Relaxed structures: Im-3m W(110) on P42/nmc ZrO2(001)

9 cells of W(110) on 5 of ZrO2(001), with [1-12] along [120]; the film is strained by +3.9% and −2.0% in the plane and −0.6% along its normal. The learned potential PET-MAD placed the film on the substrate, for up to three pairs of terminations. DFT then relaxed up to 6 Å on each side of the interface, with the rest of the substrate held and the rest of the film rigid, and the same atoms of each slab alone.

The interface (O70W54Zr35), relaxed in r2SCAN+rVV10:
159
Lattice="3.5958 7.1917 0 -7.1917 3.5958 0 0 0 44.8" pbc="T T F"
O -5.412 3.603 7.263
O -1.817 3.603 7.263
O 1.779 3.603 7.263
O -1.817 7.199 7.263
O 1.779 7.199 7.263
Zr -1.815 1.804 8.211
Zr -5.41 5.4 8.211
Zr -1.815 5.4 8.211
Zr 1.781 5.4 8.211
Zr -1.815 8.995 8.211
O -3.612 1.808 9.148
O -0.016 1.808 9.148
O -3.612 5.404 9.148
O -0.016 5.404 9.148
O -3.612 9 9.148
O -5.41 3.605 9.88
O -1.815 3.605 9.88
O 1.781 3.605 9.88
O -1.815 7.201 9.88
O 1.781 7.201 9.88
Zr -3.615 3.597 10.851
Zr -0.019 3.597 10.851
Zr -3.615 7.193 10.851
Zr -0.019 7.193 10.851
Zr 3.577 7.193 10.851
O -0.006 1.799 11.856
O -3.602 5.395 11.856
O -0.006 5.395 11.856
O -3.602 8.991 11.856
O -0.006 8.991 11.856
O -5.395 3.596 12.46
O -1.799 3.596 12.46
O 1.796 3.596 12.46
O -1.8 7.192 12.46
O 1.796 7.192 12.46
Zr -1.798 1.798 13.47
Zr -5.394 5.394 13.47
Zr -1.798 5.394 13.47
Zr 1.798 5.394 13.47
Zr -1.798 8.99 13.47
O -3.596 1.798 14.511
O 0 1.798 14.511
O -3.596 5.394 14.511
O 0 5.394 14.511
O -3.596 8.99 14.511
O -5.394 3.596 15.03
O -1.798 3.596 15.03
O 1.798 3.596 15.03
O -1.798 7.192 15.03
O 1.798 7.192 15.03
Zr 0 0 16.07
Zr -3.596 3.596 16.07
Zr 0 3.596 16.07
Zr -3.596 7.192 16.07
Zr 0 7.192 16.07
O -3.596 1.798 17.112
O 0 1.798 17.112
O -3.596 5.394 17.112
O 0 5.394 17.112
O -3.596 8.99 17.112
O -5.394 3.596 17.63
O -1.798 3.596 17.63
O 1.798 3.596 17.63
O -1.798 7.192 17.63
O 1.798 7.192 17.63
Zr -1.798 1.798 18.671
Zr -5.394 5.394 18.671
Zr -1.798 5.394 18.671
Zr 1.798 5.394 18.671
Zr -1.798 8.99 18.671
O -0.003 1.797 19.697
O -3.595 5.399 19.713
O -0.007 5.405 19.738
O -3.594 8.984 19.679
O 0 8.988 19.727
O 1.782 3.604 20.227
O -1.793 7.197 20.16
O -5.382 3.604 20.253
O -1.801 3.596 20.261
O 1.792 7.196 20.258
Zr -3.58 7.202 21.233
Zr -0.03 7.22 21.246
Zr -0.001 0.04 21.276
Zr -3.593 3.612 21.288
Zr 0.011 3.596 21.306
O -3.681 9.017 22.226
O -3.573 1.807 22.342
O -0.015 1.803 22.276
O -3.603 5.396 22.313
O 0.049 5.449 22.395
O -1.87 7.232 22.635
O 1.743 3.548 22.837
O -5.425 3.562 22.89
O -1.73 3.675 22.883
O 1.831 7.251 22.943
Zr 1.862 5.383 23.728
Zr -1.73 5.527 23.809
Zr -1.874 1.889 23.865
Zr -5.326 5.361 23.859
Zr -1.744 8.934 23.882
O -3.594 8.294 24.614
O 0.001 2.028 24.789
O -0.731 7.147 24.844
O -3.65 2.509 24.903
O -3.467 5.355 24.901
W 0.193 3.466 26.402
W 0.58 6.196 26.422
W -0.136 0.732 26.466
W -4.164 8.735 26.52
W -4.959 3.094 26.604
W -2.613 1.858 26.693
W -2.222 4.636 26.662
W -4.534 5.932 26.671
W -1.768 7.459 26.662
W -1.173 2.671 28.748
W 1.598 4.304 28.733
W -6.003 5.076 28.736
W -0.781 5.464 28.737
W 2.004 7.059 28.735
W -2.806 9.487 28.75
W -3.593 3.878 28.791
W -3.2 6.686 28.801
W -0.405 8.254 28.766
W -0.203 0.677 30.966
W -2.588 1.884 30.98
W -4.994 3.075 30.977
W 0.211 3.482 30.965
W -2.187 4.676 30.98
W -4.593 5.875 30.977
W 0.608 6.283 30.968
W -1.791 7.473 30.985
W -4.195 8.666 30.972
W -1.195 2.678 33.187
W -3.592 3.876 33.187
W 1.602 4.276 33.187
W -5.989 5.075 33.187
W -0.795 5.475 33.187
W -3.192 6.673 33.187
W 2.002 7.073 33.187
W -0.396 8.271 33.187
W -2.793 9.47 33.187
W -0.194 0.682 35.402
W -2.591 1.88 35.402
W -4.989 3.079 35.402
W 0.205 3.478 35.402
W -2.192 4.677 35.402
W -4.589 5.876 35.402
W 0.605 6.275 35.402
W -1.792 7.474 35.402
W -4.189 8.672 35.402
W -1.192 2.679 37.534
W -3.589 3.877 37.534
W 1.605 4.277 37.534
W -5.986 5.076 37.534
W -0.792 5.476 37.534
W -3.189 6.674 37.534
W 2.005 7.074 37.534
W -0.393 8.272 37.534
W -2.79 9.471 37.534

The strained slab of Im-3m W(110) alone (W54), relaxed in r2SCAN+rVV10:
54
Lattice="3.5958 7.1917 0 -7.1917 3.5958 0 0 0 24" pbc="T T F"
W -0.217 0.704 6.536
W -2.615 1.903 6.536
W -5.012 3.101 6.536
W 0.182 3.501 6.536
W -2.215 4.699 6.537
W -4.612 5.898 6.536
W 0.582 6.298 6.536
W -1.816 7.496 6.536
W -4.213 8.695 6.536
W -1.217 2.701 8.671
W -3.614 3.899 8.671
W 1.58 4.299 8.671
W -6.011 5.098 8.671
W -0.817 5.497 8.671
W -3.214 6.696 8.671
W 1.98 7.096 8.671
W -0.418 8.294 8.671
W -2.815 9.493 8.671
W -0.219 0.703 10.902
W -2.616 1.902 10.902
W -5.013 3.101 10.902
W 0.181 3.5 10.902
W -2.216 4.699 10.902
W -4.614 5.897 10.902
W 0.58 6.297 10.902
W -1.817 7.495 10.902
W -4.214 8.694 10.902
W -1.218 2.701 13.11
W -3.615 3.9 13.11
W 1.579 4.3 13.11
W -6.013 5.099 13.11
W -0.819 5.498 13.11
W -3.216 6.697 13.11
W 1.978 7.096 13.11
W -0.419 8.295 13.11
W -2.816 9.494 13.11
W -0.218 0.705 15.326
W -2.615 1.904 15.326
W -5.012 3.103 15.326
W 0.182 3.502 15.326
W -2.216 4.701 15.326
W -4.613 5.899 15.326
W 0.581 6.299 15.326
W -1.816 7.497 15.326
W -4.213 8.696 15.326
W -1.215 2.702 17.458
W -3.613 3.901 17.458
W 1.581 4.301 17.458
W -6.01 5.1 17.458
W -0.816 5.499 17.458
W -3.213 6.698 17.458
W 1.981 7.097 17.458
W -0.416 8.296 17.458
W -2.814 9.495 17.458
